Relaxed structures from a DFT study of gaseous SiH2(OEt)2; name: diethoxysilane

They can include metastable forms and fragments. An ion may have rearranged or come apart. Learned potentials proposed many of the starting structures.

The neutral form of SiH2(OEt)2 (4 C, 12 H, 2 O and 1 Si atoms, singlet), relaxed in ωB97X-D3(BJ):
19
pbc="F F F"
Si 0.147 1.601 -0.783
H -0.589 1.879 -2.04
H 1.213 2.589 -0.49
C 2.277 -1.744 -0.62
C 1.677 -0.475 -0.045
O 0.8 0.112 -1.004
H 2.955 -2.214 0.111
H 2.847 -1.522 -1.535
H 1.484 -2.464 -0.874
H 1.115 -0.698 0.88
H 2.474 0.244 0.221
C -2.024 -0.402 1.018
C -2.136 1.031 0.522
O -0.869 1.685 0.5
H -1.559 -0.427 2.016
H -1.411 -1.007 0.332
H -3.022 -0.863 1.088
H -2.59 1.055 -0.486
H -2.789 1.619 1.188

The cation of SiH2(OEt)2 (4 C, 12 H, 2 O and 1 Si atoms, charge +1, doublet), relaxed in ωB97X-D3(BJ):
19
pbc="F F F"
Si -0.632 0.376 -0.901
H -1.781 -0.428 -1.358
H -0.346 1.579 -1.708
C 2.643 -2.088 -1.278
C 1.627 -1.221 -0.592
O 0.684 -0.673 -1.419
H 3.352 -2.479 -0.534
H 3.202 -1.51 -2.029
H 2.153 -2.936 -1.78
H 1.065 -1.708 0.256
H 2.043 -0.374 0.026
C -2.488 1.605 1.231
C -1.063 1.31 1.653
O -0.382 0.476 0.678
H -3.077 0.681 1.131
H -2.519 2.162 0.276
H -2.981 2.239 1.983
H -0.471 2.231 1.766
H -1.027 0.757 2.601
